Relaxed point defects in NOFSr2Ca (Imm2)

Each is one defect in a periodic cell, named by the atoms that it adds and removes. Nearby atoms may have rearranged, and its site needn't be the most stable one. Unless it was free, the lattice is the bulk crystal's, which may come from another functional.

Sr in place of one N atom (Ca9F9N8O9Sr19, charge +1), loosely relaxed in r2SCAN:
54
Lattice="-10.7818 0 0 0 0 -10.8888 -5.3909 -7.7867 -5.4444" pbc="T T T"
Sr -14.771 -7.444 -14.691
Ca -10.572 -7.435 -14.708
O -9.033 -7.755 -12.994
O -5.664 -7.695 -12.985
O -12.341 -7.617 -12.993
Sr -9.049 -5.206 -12.731
Sr -5.46 -5.178 -12.72
Sr -12.628 -5.145 -12.735
Sr -7.271 -2.773 -11.429
Sr -10.862 -2.71 -11.206
Sr -3.685 -2.612 -11.152
Sr -10.802 -7.786 -11.139
N -7.253 -5.2 -10.976
N -3.656 -5.224 -10.969
N -10.839 -5.17 -10.934
F -8.958 -2.848 -9.455
Ca -12.642 -5.197 -9.311
Ca -9.05 -5.207 -9.307
Ca -5.444 -5.23 -9.32
F -9.06 -7.746 -9.2
F -5.516 -2.738 -9.184
F -1.888 -2.564 -9.244
Ca -7.283 -1.261 -9.161
Ca -1.997 -0.014 -9.2
O -7.275 -5.285 -7.512
O -10.848 -5.21 -7.518
O -3.672 -5.18 -7.54
Sr -14.393 -7.767 -7.383
Sr -10.783 -2.561 -7.34
Sr -3.652 -2.573 -7.297
Sr -7.296 -2.836 -7.048
Sr -9.061 -5.193 -5.756
Sr -12.651 -5.129 -5.762
Sr -5.424 -5.08 -5.795
Sr -8.99 -0.066 -5.841
Sr -1.855 -0.005 -5.683
N -9.006 -7.764 -5.478
N -12.72 -7.745 -5.505
N -5.452 -2.574 -5.458
N -1.853 -2.566 -5.528
N -9.045 -2.648 -5.415
Ca -10.848 -2.576 -3.866
F -7.247 -5.191 -3.801
F -10.813 -5.116 -3.826
Ca -7.244 -2.587 -3.841
Ca -3.655 -2.577 -3.845
F -7.237 -0.012 -3.791
F -0.048 -0.007 -3.799
F -3.654 -4.963 -3.747
O -9.07 -2.589 -2.102
O -5.442 -2.575 -2.095
O -1.868 -2.549 -2.043
Sr -1.919 -0.017 -1.91
Sr -5.464 -0.007 -1.824

Sr in place of one N atom (Ca9F9N8O9Sr19, charge +3), loosely relaxed in r2SCAN:
54
Lattice="-10.7818 0 0 0 0 -10.8888 -5.3909 -7.7867 -5.4444" pbc="T T T"
Ca -13.912 -7.428 -14.658
Ca -7.676 -7.277 -14.606
O -12.52 -7.758 -12.975
O -9.044 -7.751 -12.958
O -5.427 -7.688 -13.022
Sr -12.593 -5.202 -12.725
Sr -8.969 -5.182 -12.698
Sr -5.384 -5.118 -12.737
Sr -10.783 -2.876 -11.576
Sr -7.187 -2.585 -11.188
Sr -3.595 -2.6 -11.181
Sr -7.178 -7.784 -11.139
N -14.368 -5.206 -10.974
N -10.769 -5.174 -10.96
N -7.186 -5.185 -10.961
Ca -12.59 -5.195 -9.324
Ca -8.979 -5.189 -9.316
Ca -5.391 -5.175 -9.31
F -12.616 -2.772 -9.265
F -9.004 -2.59 -9.261
F -5.389 -2.531 -9.265
Sr -10.892 -1.205 -9.338
Ca -5.382 -0.035 -9.298
F -12.576 -7.765 -9.243
F -8.977 -7.749 -9.241
O -10.76 -5.254 -7.522
O -14.374 -5.216 -7.521
O -7.173 -5.206 -7.523
Sr -14.29 -7.766 -7.388
Sr -7.254 -7.765 -7.383
Sr -7.178 -2.575 -7.315
Sr -3.593 -2.577 -7.316
Sr -10.771 -2.846 -7.042
Sr -12.569 -5.177 -5.769
Sr -8.972 -5.162 -5.778
Sr -5.373 -5.065 -5.784
Sr -9 -0.001 -5.716
Sr -5.392 -0.007 -5.7
N -12.569 -7.751 -5.508
N -8.933 -7.76 -5.48
N -8.972 -2.574 -5.503
N -5.386 -2.598 -5.53
N -1.802 -2.574 -5.502
Ca -10.777 -2.564 -3.892
Ca -7.172 -2.582 -3.865
Ca -3.599 -2.599 -3.861
F -10.763 -5.209 -3.796
F -14.291 -5.137 -3.822
F -7.258 -5.046 -3.816
F -10.776 -0.009 -3.769
O -8.959 -2.573 -2.144
O -5.384 -2.558 -2.073
O -1.822 -2.575 -2.145
Sr -5.374 -0.009 -1.888

Sr in place of one N atom (Ca9F9N8O9Sr19, charge +5), loosely relaxed in r2SCAN:
54
Lattice="-10.7818 0 0 0 0 -10.8888 -5.3909 -7.7867 -5.4444" pbc="T T T"
Ca -13.826 -7.59 -14.374
Ca -7.725 -7.598 -14.388
O -5.386 -7.707 -13.339
Sr -12.575 -5.196 -12.714
Sr -8.982 -5.198 -12.718
Sr -5.388 -5.095 -12.713
Sr -10.786 -3.003 -11.312
Sr -7.218 -2.596 -11.162
Sr -3.565 -2.599 -11.166
N -10.78 -5.255 -10.936
N -14.34 -5.221 -10.941
N -7.223 -5.22 -10.941
Sr -10.766 -0.411 -10.084
F -9.223 -2.172 -9.362
F -1.549 -2.159 -9.369
Ca -12.575 -5.294 -9.284
Ca -8.987 -5.294 -9.286
Ca -5.391 -5.175 -9.302
F -5.388 -2.502 -9.264
Ca -5.388 -0.025 -9.247
Sr -14.224 -7.785 -7.545
Sr -7.331 -7.781 -7.536
O -14.402 -5.253 -7.517
O -7.16 -5.252 -7.514
O -10.778 -5.237 -7.53
O -7.001 -0.021 -7.418
O -3.767 -0.021 -7.425
Sr -10.782 -2.676 -7.277
Sr -7.185 -2.622 -7.306
Sr -3.592 -2.625 -7.309
Sr -5.391 -5.012 -5.752
Sr -12.591 -5.161 -5.746
Sr -8.972 -5.166 -5.74
Sr -8.997 -0.017 -5.693
Sr -1.777 -0.013 -5.694
Sr -5.387 -0.064 -5.638
N -12.774 -7.766 -5.469
N -8.803 -7.766 -5.47
N -5.386 -2.713 -5.523
N -8.974 -2.558 -5.519
N -1.811 -2.552 -5.522
Ca -10.786 -2.599 -3.879
Ca -7.204 -2.615 -3.855
F -14.409 -5.3 -3.805
F -10.788 -5.298 -3.802
F -7.151 -5.302 -3.805
Ca -3.577 -2.626 -3.847
F -10.78 -0.008 -3.761
F -7.135 -0.022 -3.785
F -3.644 -0.033 -3.78
O -12.544 -2.553 -2.068
O -9.02 -2.553 -2.064
O -5.392 -2.53 -2.063
Sr -5.396 -0.01 -1.792

Sr in place of one N atom (Ca9F9N8O9Sr19, charge -1, atomic moments summing to 0.8 μB), relaxed in r2SCAN:
54
Lattice="-10.7818 0 0 0 0 -10.8888 -5.3909 -7.7867 -5.4444" pbc="T T T"
N -8.969 -7.783 -16.323
O -12.515 -7.777 -12.932
O -5.411 -7.781 -12.898
Sr -5.377 -5.205 -12.789
Sr -12.581 -5.188 -12.722
Sr -8.984 -5.181 -12.721
Sr -10.793 -2.808 -11.221
Sr -7.187 -2.623 -11.18
Sr -3.558 -2.599 -11.165
Sr -10.785 -7.781 -11.134
N -14.367 -5.221 -10.955
N -7.192 -5.223 -10.957
N -10.781 -5.221 -10.92
N -7.158 -0.054 -10.876
Sr -10.805 -0.045 -10.871
F -9.026 -7.747 -9.253
Ca -12.605 -5.185 -9.269
Ca -8.96 -5.178 -9.277
Ca -5.391 -5.223 -9.281
Ca -5.377 -0.006 -9.281
F -12.542 -7.761 -9.249
F -8.821 -2.773 -9.165
F -5.378 -2.581 -9.219
F -1.949 -2.807 -9.15
Ca -8.687 -0.149 -9.094
Ca -2.067 -0.091 -9.065
O -7.24 -5.137 -7.554
O -3.554 -5.128 -7.552
O -10.788 -5.231 -7.489
O -3.661 -0.003 -7.483
Sr -14.24 -7.77 -7.444
Sr -10.78 -7.782 -7.252
Sr -10.791 -2.618 -7.331
Sr -7.172 -2.614 -7.261
Sr -3.6 -2.607 -7.258
Sr -12.643 -5.211 -5.686
Sr -8.956 -5.189 -5.706
Sr -5.396 -5 -5.732
Sr -9 -0.004 -5.717
Sr -1.787 -0.001 -5.706
N -8.972 -2.572 -5.517
N -1.795 -2.573 -5.513
N -5.38 -2.548 -5.471
Ca -10.779 -2.567 -3.858
F -10.78 -0.042 -3.939
F -10.782 -5.238 -3.782
Ca -7.207 -2.582 -3.832
Ca -3.576 -2.572 -3.827
F -7.29 -4.945 -3.707
F -3.488 -4.871 -3.684
O -12.593 -2.624 -2.12
O -8.957 -2.619 -2.108
O -5.386 -2.556 -2.061
Sr -1.938 -0.014 -2.017

Sr in place of one N atom (Ca9F9N8O9Sr19, charge -3), loosely relaxed in r2SCAN:
54
Lattice="-10.7818 0 0 0 0 -10.8888 -5.3909 -7.7867 -5.4444" pbc="T T T"
O -12.541 -7.773 -12.924
Sr -5.384 -5.227 -12.821
Sr -12.584 -5.191 -12.711
Sr -8.98 -5.187 -12.718
Sr -10.788 -7.778 -11.151
Sr -10.785 -2.772 -11.245
Sr -7.212 -2.602 -11.179
Sr -3.555 -2.592 -11.154
N -14.375 -5.225 -10.959
N -7.193 -5.219 -10.962
N -10.775 -5.217 -10.917
N -7.108 -0.04 -10.862
N -3.651 -0.03 -10.859
F -12.534 -7.782 -9.259
F -9.031 -7.764 -9.251
Ca -12.591 -5.204 -9.274
Ca -8.969 -5.191 -9.274
Ca -5.391 -5.233 -9.284
Ca -5.375 -0.005 -9.269
F -5.384 -2.62 -9.211
F -12.739 -2.88 -9.138
F -8.815 -2.846 -9.147
Ca -8.724 -0.146 -9.14
Ca -2.019 -0.05 -9.113
O -14.326 -5.142 -7.574
O -7.245 -5.139 -7.576
O -10.784 -5.236 -7.502
O -3.648 -0.003 -7.478
Sr -7.305 -7.784 -7.432
Sr -10.788 -2.615 -7.332
Sr -7.179 -2.616 -7.266
Sr -3.598 -2.604 -7.262
O -0.034 -0.032 -7.319
Sr -10.779 -7.78 -7.248
Sr -5.387 -4.999 -5.77
Sr -12.648 -5.231 -5.678
Sr -8.929 -5.222 -5.688
Sr -8.995 -0.01 -5.709
Sr -1.804 -0.006 -5.689
Sr -16.155 -7.781 -5.5
N -8.967 -2.585 -5.519
N -1.798 -2.588 -5.519
N -5.381 -2.531 -5.468
F -10.784 -0.023 -3.961
Ca -10.782 -2.546 -3.852
F -10.783 -5.207 -3.767
Ca -7.197 -2.56 -3.828
Ca -3.581 -2.544 -3.824
F -7.328 -4.852 -3.674
F -3.44 -4.796 -3.667
O -8.947 -2.634 -2.138
O -5.387 -2.557 -2.061
O -1.839 -2.62 -2.123
Sr -8.865 -0.002 -1.994

Sr in place of one N atom (Ca9F9N8O9Sr19, charge +2, atomic moments summing to 0.4 μB), loosely relaxed in r2SCAN:
54
Lattice="-10.7818 0 0 0 0 -10.8888 -5.3909 -7.7867 -5.4444" pbc="T T T"
Sr -14.811 -7.392 -14.696
Ca -10.556 -7.441 -14.706
O -9.035 -7.756 -12.995
O -12.393 -7.652 -12.992
O -5.645 -7.708 -12.98
Sr -9.047 -5.209 -12.728
Sr -5.463 -5.173 -12.7
Sr -12.634 -5.15 -12.732
Sr -7.269 -2.778 -11.451
Sr -10.855 -2.698 -11.202
Sr -3.669 -2.608 -11.162
N -7.25 -5.2 -10.967
N -3.653 -5.224 -10.959
N -10.84 -5.174 -10.946
F -8.959 -2.844 -9.426
Ca -12.635 -5.19 -9.311
Ca -9.054 -5.209 -9.311
Ca -5.451 -5.215 -9.312
F -9.056 -7.763 -9.196
F -5.435 -7.786 -9.232
F -5.53 -2.668 -9.228
F -1.878 -2.559 -9.242
Ca -7.315 -1.256 -9.17
Ca -2.001 -0.026 -9.2
O -7.24 -5.263 -7.496
O -10.836 -5.204 -7.514
O -3.662 -5.206 -7.514
Sr -10.8 -2.572 -7.331
Sr -3.658 -2.576 -7.305
Sr -7.294 -2.827 -7.036
Sr -12.622 -5.126 -5.767
Sr -5.428 -5.074 -5.782
Sr -9.01 -0.044 -5.798
Sr -9.044 -5.19 -5.747
Sr -5.421 -0.003 -5.699
Sr -1.86 -0.007 -5.675
N -12.707 -7.778 -5.494
N -9.016 -7.761 -5.481
N -5.463 -2.601 -5.474
N -1.86 -2.582 -5.541
N -9.05 -2.627 -5.426
Ca -10.853 -2.581 -3.865
Ca -3.643 -2.575 -3.853
F -7.232 -5.194 -3.797
F -10.807 -5.131 -3.822
F -3.668 -4.978 -3.792
Ca -7.246 -2.59 -3.84
F -7.236 -0.01 -3.794
O -9.077 -2.59 -2.107
O -5.438 -2.574 -2.104
O -1.863 -2.553 -2.049
Sr -8.986 -0.001 -1.961
Sr -1.906 -0.016 -1.903
Sr -5.457 -0.003 -1.84

Sr in place of one N atom (Ca9F9N8O9Sr19, charge +4, atomic moments summing to 0.3 μB), loosely relaxed in r2SCAN:
54
Lattice="-10.7818 0 0 0 0 -10.8888 -5.3909 -7.7867 -5.4444" pbc="T T T"
Ca -7.523 -7.671 -14.668
Ca -13.668 -6.914 -14.255
O -15.89 -7.63 -13.282
Sr -8.974 -5.23 -12.766
Sr -5.406 -5.098 -12.742
Sr -12.542 -5.093 -12.578
Sr -10.887 -2.938 -11.405
Sr -7.219 -2.65 -11.17
Sr -3.641 -2.584 -11.185
N -7.208 -5.242 -10.992
N -14.355 -5.204 -10.95
N -10.792 -5.233 -10.933
N -7.678 -0.03 -10.756
Sr -9.943 -0.852 -9.804
F -12.23 -2.156 -9.387
Ca -12.585 -5.302 -9.267
Ca -8.981 -5.26 -9.309
Ca -5.415 -5.187 -9.313
F -9.04 -2.932 -9.265
F -5.417 -2.536 -9.268
Ca -5.363 -0.061 -9.225
O -14.397 -5.226 -7.556
O -3.603 -0.007 -7.562
Sr -14.35 -7.777 -7.501
O -10.856 -5.257 -7.503
O -7.194 -5.253 -7.513
Sr -7.325 -7.781 -7.405
O -7.02 -0.015 -7.383
Sr -10.796 -2.721 -7.254
Sr -7.224 -2.597 -7.319
Sr -3.623 -2.599 -7.327
Sr -12.629 -5.125 -5.79
Sr -5.413 -5.066 -5.77
Sr -1.769 -0.003 -5.753
Sr -9.015 -5.181 -5.748
Sr -8.989 -0.026 -5.708
Sr -5.336 -0.043 -5.669
N -1.815 -2.563 -5.565
N -9.051 -7.781 -5.484
N -9.027 -2.586 -5.49
N -5.416 -2.649 -5.543
Ca -10.834 -2.55 -3.9
Ca -7.207 -2.612 -3.877
Ca -3.615 -2.562 -3.876
F -11.004 -5.4 -3.777
F -7.209 -5.269 -3.83
F -3.635 -4.893 -3.831
F -7.187 -0.003 -3.775
F -3.629 -0.02 -3.755
F -0.051 -0.012 -3.791
O -1.849 -2.569 -2.111
O -5.452 -2.517 -2.054
O -9.055 -2.558 -2.041
Sr -5.465 -0.009 -1.814

Sr in place of one N atom (Ca9F9N8O9Sr19, charge -2, atomic moments summing to 0.3 μB), relaxed in r2SCAN:
54
Lattice="-10.7818 0 0 0 0 -10.8888 -5.3909 -7.7867 -5.4444" pbc="T T T"
O -12.545 -7.784 -12.937
Sr -5.383 -5.223 -12.787
Sr -12.583 -5.189 -12.715
Sr -8.984 -5.187 -12.714
Sr -10.784 -2.76 -11.222
Sr -7.207 -2.605 -11.174
Sr -3.569 -2.604 -11.156
Sr -10.784 -7.783 -11.148
N -14.374 -5.223 -10.945
N -10.782 -5.209 -10.928
N -7.19 -5.214 -10.947
N -7.152 -0.019 -10.878
N -3.621 -0.025 -10.875
F -12.53 -7.781 -9.254
Ca -12.594 -5.18 -9.272
Ca -8.966 -5.17 -9.276
Ca -5.389 -5.237 -9.27
Ca -5.383 -0.003 -9.279
F -9.03 -7.771 -9.248
F -12.722 -2.815 -9.161
F -8.828 -2.778 -9.159
F -5.387 -2.588 -9.211
Ca -8.746 -0.131 -9.126
Ca -2.015 -0.027 -9.111
O -14.312 -5.131 -7.55
O -7.252 -5.123 -7.563
O -10.78 -5.224 -7.5
O -3.642 -0.001 -7.492
Sr -7.304 -7.782 -7.446
Sr -10.78 -7.782 -7.252
Sr -10.789 -2.599 -7.317
Sr -7.179 -2.612 -7.262
Sr -3.592 -2.605 -7.265
O -0.016 -0.016 -7.337
Sr -5.385 -5.02 -5.75
Sr -12.622 -5.211 -5.691
Sr -8.941 -5.21 -5.701
Sr -8.986 -0.011 -5.703
Sr -1.806 -0.003 -5.697
Sr -16.163 -7.785 -5.499
N -8.976 -2.583 -5.503
N -5.383 -2.563 -5.478
N -1.794 -2.58 -5.504
F -10.784 -0.016 -3.973
F -10.781 -5.228 -3.77
Ca -7.2 -2.595 -3.828
Ca -3.577 -2.582 -3.823
Ca -10.78 -2.538 -3.834
F -7.31 -4.943 -3.697
F -3.466 -4.888 -3.707
O -8.929 -2.657 -2.122
O -5.391 -2.566 -2.061
O -1.857 -2.647 -2.107
Sr -8.863 -0.008 -2.013

Ca in place of one F atom (Ca10F8N9O9Sr18, charge +1), loosely relaxed in r2SCAN:
54
Lattice="-10.7818 0 0 0 0 -10.8888 -5.3909 -7.7867 -5.4444" pbc="T T T"
N -5.428 -7.748 -16.287
Ca -14.407 -7.777 -14.686
Ca -10.805 -7.766 -14.699
Ca -7.225 -7.761 -14.703
O -12.585 -7.765 -12.962
O -5.439 -7.759 -12.974
O -9.027 -7.766 -12.935
Sr -12.591 -5.166 -12.693
Sr -9.016 -5.191 -12.689
Sr -5.429 -5.166 -12.681
Sr -14.431 -7.585 -11.4
Sr -10.801 -7.761 -11.146
Sr -7.211 -7.761 -11.12
Sr -10.818 -2.555 -11.138
Sr -7.208 -2.562 -11.105
Sr -3.632 -2.567 -11.132
N -10.816 -5.164 -10.906
N -7.222 -5.159 -10.919
N -3.609 -5.148 -10.929
Ca -9.015 -5.183 -9.264
Ca -5.418 -5.197 -9.271
Ca -12.605 -5.144 -9.274
F -9.022 -2.559 -9.179
F -5.439 -2.565 -9.198
F -1.802 -2.597 -9.199
O -10.812 -5.163 -7.481
O -7.231 -5.147 -7.47
O -3.612 -5.118 -7.469
Sr -7.205 -7.764 -7.267
Sr -7.214 -2.573 -7.267
Sr -3.628 -2.572 -7.301
Sr -10.808 -7.768 -7.248
Sr -10.81 -2.575 -7.246
Sr -14.44 -7.535 -6.998
Sr -12.605 -5.17 -5.718
Sr -9.02 -5.192 -5.699
Sr -5.426 -5.167 -5.728
N -9.019 -7.762 -5.465
N -8.986 -2.596 -5.454
N -5.388 -2.607 -5.487
N -1.894 -2.635 -5.504
N -12.599 -7.771 -5.436
F -10.857 -5.192 -3.77
F -7.16 -5.196 -3.77
F -3.631 -5.183 -3.757
Ca -6.823 -2.878 -3.828
Ca -11.227 -2.81 -3.829
Ca -3.631 -2.566 -3.836
F -7.183 -0.04 -3.761
F -3.652 -0.018 -3.761
Ca -8.984 -1.377 -3.695
O -5.393 -2.6 -2.07
O -1.905 -2.631 -2.059
O -8.984 -2.631 -1.957

Ca in place of one F atom (Ca10F8N9O9Sr18, charge +3), relaxed in r2SCAN:
54
Lattice="-10.7818 0 0 0 0 -10.8888 -5.3909 -7.7867 -5.4444" pbc="T T T"
N -5.388 -7.769 -16.309
Ca -14.314 -7.758 -14.759
Ca -7.249 -7.756 -14.76
Ca -10.779 -7.778 -14.747
O -12.48 -7.755 -13.087
O -9.075 -7.754 -13.085
Sr -12.582 -5.12 -12.682
Sr -8.974 -5.122 -12.681
Sr -5.39 -5.251 -12.649
Sr -13.924 -7.608 -11.292
Sr -7.63 -7.607 -11.29
Sr -10.78 -7.778 -11.173
Sr -10.78 -2.552 -11.052
Sr -7.177 -2.582 -11.146
Sr -3.604 -2.584 -11.143
N -14.37 -5.201 -10.864
N -10.78 -5.203 -10.92
N -7.189 -5.194 -10.861
F -12.534 -7.745 -9.192
F -9.024 -7.747 -9.195
Ca -12.577 -5.176 -9.223
Ca -8.986 -5.176 -9.222
Ca -5.39 -5.019 -9.227
F -8.957 -2.559 -9.176
F -5.389 -2.581 -9.191
F -1.821 -2.566 -9.179
O -10.779 -5.141 -7.464
O -7.191 -5.13 -7.459
O -3.583 -5.13 -7.459
Sr -10.78 -2.668 -7.405
Sr -10.777 -7.768 -7.301
Sr -14.347 -7.768 -7.236
Sr -7.211 -7.761 -7.24
Sr -7.184 -2.595 -7.244
Sr -3.594 -2.596 -7.248
O -10.774 -0.052 -7.123
Sr -12.593 -5.186 -5.702
Sr -8.965 -5.188 -5.705
Sr -5.387 -5.188 -5.655
N -12.612 -7.755 -5.535
N -8.945 -7.766 -5.535
N -5.388 -2.541 -5.467
N -9.089 -2.45 -5.351
N -1.691 -2.44 -5.36
Ca -10.778 -1.019 -5.06
F -10.78 -5.314 -3.77
Ca -7.16 -2.56 -3.784
Ca -3.615 -2.56 -3.786
F -14.345 -5.17 -3.737
F -7.216 -5.176 -3.741
Ca -10.777 -3.089 -3.496
O -12.527 -2.612 -2.013
O -9.028 -2.616 -2.013
O -5.389 -2.594 -2.042

Ca in place of one F atom (Ca10F8N9O9Sr18, charge -1), relaxed in r2SCAN:
54
Lattice="-10.7818 0 0 0 0 -10.8888 -5.3909 -7.7867 -5.4444" pbc="T T T"
Ca -14.373 -7.715 -14.72
Ca -7.161 -7.733 -14.725
F -10.856 -5.488 -14.703
O -9.067 -7.777 -13.041
O -5.378 -7.732 -12.98
O -12.611 -7.765 -12.943
Sr -12.564 -5.16 -12.718
Sr -5.37 -5.125 -12.726
Sr -8.849 -5.297 -12.62
Sr -7.342 -7.591 -11.27
Sr -14.384 -7.675 -11.156
Sr -10.8 -7.736 -11.166
Sr -3.559 -2.555 -11.172
Sr -10.73 -2.543 -11.093
Sr -7.121 -2.53 -11.079
N -3.545 -5.1 -10.96
N -10.785 -5.141 -10.916
N -7.154 -5.067 -10.923
Ca -8.983 -5.161 -9.273
Ca -5.389 -5.183 -9.285
Ca -12.575 -5.134 -9.284
Ca -5.398 -0.007 -9.285
F -9.046 -7.782 -9.219
F -12.545 -7.746 -9.22
F -1.783 -2.555 -9.214
F -8.986 -2.521 -9.172
F -5.429 -2.505 -9.197
O -10.771 -5.114 -7.497
O -3.562 -5.1 -7.495
O -7.222 -5.077 -7.448
Sr -3.67 -2.545 -7.355
Sr -14.359 -7.721 -7.254
Sr -10.792 -7.72 -7.273
Sr -10.817 -2.534 -7.282
Sr -7.179 -7.68 -7.225
Sr -7.249 -2.54 -7.225
Sr -8.966 -5.223 -5.717
Sr -12.58 -5.129 -5.731
Sr -5.374 -5.148 -5.717
N -1.963 -2.491 -5.625
N -8.989 -7.78 -5.505
N -12.581 -7.718 -5.477
N -5.39 -7.739 -5.464
N -5.473 -2.558 -5.47
N -9.212 -2.572 -5.242
Ca -11.31 -1.604 -4.21
Ca -3.684 -2.548 -3.897
F -7.081 -5.267 -3.796
F -3.577 -5.07 -3.797
Ca -7.126 -2.489 -3.766
Ca -10.134 -3.471 -3.297
O -12.307 -2.557 -2.239
O -5.337 -2.517 -2.092
O -8.813 -2.538 -1.882

Ca in place of one F atom (Ca10F8N9O9Sr18, charge +2, atomic moments summing to 0.3 μB), relaxed in r2SCAN:
54
Lattice="-10.7818 0 0 0 0 -10.8888 -5.3909 -7.7867 -5.4444" pbc="T T T"
Ca -14.408 -7.77 -14.694
Ca -10.799 -7.76 -14.704
Ca -7.218 -7.766 -14.702
O -12.575 -7.767 -12.978
O -5.432 -7.761 -12.977
O -9.014 -7.757 -12.934
Sr -12.6 -5.168 -12.677
Sr -9.01 -5.177 -12.688
Sr -5.431 -5.162 -12.683
Sr -14.384 -7.615 -11.449
Sr -7.237 -7.776 -11.162
Sr -10.799 -7.772 -11.144
Sr -10.812 -2.569 -11.115
Sr -7.212 -2.575 -11.107
Sr -3.621 -2.576 -11.133
N -10.815 -5.179 -10.912
N -7.214 -5.183 -10.904
N -3.625 -5.189 -10.903
Ca -9.015 -5.173 -9.259
Ca -12.604 -5.143 -9.272
Ca -5.426 -5.097 -9.259
F -9.015 -2.55 -9.178
F -5.431 -2.583 -9.201
F -1.811 -2.592 -9.199
O -10.814 -5.161 -7.473
O -7.224 -5.151 -7.469
O -3.614 -5.12 -7.472
Sr -10.797 -7.759 -7.256
Sr -7.224 -7.762 -7.253
Sr -10.815 -2.575 -7.258
Sr -7.212 -2.582 -7.265
Sr -3.626 -2.564 -7.299
Sr -14.384 -7.532 -6.977
Sr -12.613 -5.177 -5.723
Sr -9.016 -5.195 -5.701
Sr -5.423 -5.171 -5.718
N -9 -7.771 -5.481
N -5.392 -2.608 -5.48
N -1.869 -2.623 -5.482
N -12.593 -7.772 -5.435
N -5.422 -7.765 -5.432
N -9.019 -2.563 -5.432
F -10.862 -5.218 -3.773
F -7.164 -5.171 -3.772
F -3.622 -5.19 -3.751
Ca -11.223 -2.914 -3.814
Ca -6.848 -2.836 -3.812
Ca -3.633 -2.549 -3.83
F -7.231 -0.077 -3.753
F -3.637 -0.014 -3.767
Ca -9.088 -1.329 -3.702
O -5.39 -2.598 -2.066
O -1.87 -2.618 -2.064
O -8.996 -2.584 -1.986

Ca in place of one O atom (Ca10F9N9O8Sr18, charge +2), relaxed in r2SCAN:
54
Lattice="-10.7818 0 0 0 0 -10.8888 -5.3909 -7.7867 -5.4444" pbc="T T T"
Ca -10.784 -7.781 -14.7
Ca -5.409 -6.56 -14.572
Sr -12.57 -5.203 -12.683
Sr -8.982 -5.207 -12.684
Sr -5.378 -4.95 -12.388
Sr -7.186 -2.615 -11.159
Sr -3.601 -2.614 -11.163
Sr -10.78 -2.649 -11.126
N -10.778 -5.209 -10.9
N -7.192 -5.212 -10.852
N -14.362 -5.213 -10.847
N -10.777 -0.007 -10.831
Ca -2.212 -0.368 -9.254
Ca -8.578 -0.341 -9.262
F -5.391 -7.783 -9.157
Ca -12.569 -5.189 -9.236
Ca -8.991 -5.193 -9.237
Ca -5.39 -5.214 -9.226
F -8.902 -2.665 -9.224
F -1.882 -2.676 -9.225
F -5.387 -2.605 -9.189
O -14.353 -5.207 -7.498
O -7.205 -5.204 -7.501
O -7.14 -0.033 -7.502
O -3.641 -0.039 -7.499
O -10.778 -5.213 -7.448
Sr -10.782 -7.783 -7.295
Sr -10.786 -2.698 -7.213
Sr -7.201 -2.593 -7.229
Sr -3.583 -2.598 -7.222
Sr -5.389 -5.022 -5.966
Sr -12.582 -5.215 -5.67
Sr -8.978 -5.216 -5.67
Sr -5.391 -0.013 -5.671
Sr -8.936 -0.012 -5.598
Sr -1.843 -0.014 -5.6
N -8.993 -2.607 -5.454
N -5.392 -2.609 -5.463
N -12.579 -2.606 -5.447
F -3.641 -5.179 -3.755
F -7.148 -5.147 -3.763
Ca -10.781 -2.613 -3.792
Ca -7.185 -2.598 -3.813
Ca -3.602 -2.598 -3.806
F -10.783 -5.249 -3.749
F -7.188 -0.033 -3.726
F -3.587 -0.033 -3.726
O -8.985 -2.595 -2.009
O -5.395 -2.558 -2.042
O -1.799 -2.595 -2.009
Sr -8.981 -0.015 -1.8
Sr -1.801 -0.013 -1.795
N -7.147 -0.048 -0.034
N -3.629 -0.046 -0.032

Ca in place of one O atom (Ca10F9N9O8Sr18, charge +4), relaxed in r2SCAN:
54
Lattice="-10.7818 0 0 0 0 -10.8888 -5.3909 -7.7867 -5.4444" pbc="T T T"
N -5.401 -7.766 -16.051
Ca -13.908 -7.499 -14.789
Ca -7.659 -7.483 -14.796
O -12.575 -7.76 -12.965
O -8.983 -7.765 -12.967
Sr -12.563 -5.168 -12.709
Sr -8.999 -5.171 -12.706
Sr -5.39 -5.02 -12.719
Sr -10.781 -2.713 -11.301
Sr -7.198 -2.599 -11.135
Sr -3.583 -2.602 -11.136
N -14.384 -5.227 -10.957
N -7.176 -5.222 -10.958
N -10.782 -5.176 -10.898
Ca -12.572 -5.242 -9.264
Ca -8.992 -5.248 -9.266
Ca -5.395 -5.202 -9.28
Ca -5.393 -0.022 -9.278
F -12.598 -7.765 -9.161
F -8.967 -7.772 -9.164
F -12.454 -2.463 -9.159
F -5.39 -2.54 -9.231
F -9.108 -2.443 -9.155
Ca -10.79 -1.014 -8.809
O -10.775 -5.345 -7.501
O -14.369 -5.221 -7.491
O -7.181 -5.22 -7.491
Sr -7.179 -2.587 -7.286
Sr -3.601 -2.593 -7.285
Sr -10.786 -3.05 -7.054
Sr -12.586 -5.215 -5.73
Sr -8.966 -5.212 -5.733
Sr -5.384 -5.142 -5.704
Sr -5.39 -0.01 -5.718
N -12.532 -7.767 -5.513
N -9.037 -7.771 -5.513
N -9.007 -2.556 -5.515
N -5.394 -2.586 -5.463
N -1.781 -2.551 -5.508
Sr -8.844 -0.005 -5.527
Sr -1.935 0 -5.531
F -14.288 -5.154 -3.8
F -10.78 -5.229 -3.798
F -7.275 -5.142 -3.801
Ca -7.19 -2.61 -3.826
Ca -3.598 -2.613 -3.823
Ca -10.785 -2.546 -3.816
F -10.783 -0.009 -3.723
O -8.989 -2.553 -2.069
O -1.787 -2.553 -2.07
O -5.387 -2.609 -2.024
Sr -5.392 -0.051 -1.885
Sr -8.999 0 -1.809
Sr -1.785 0.001 -1.812
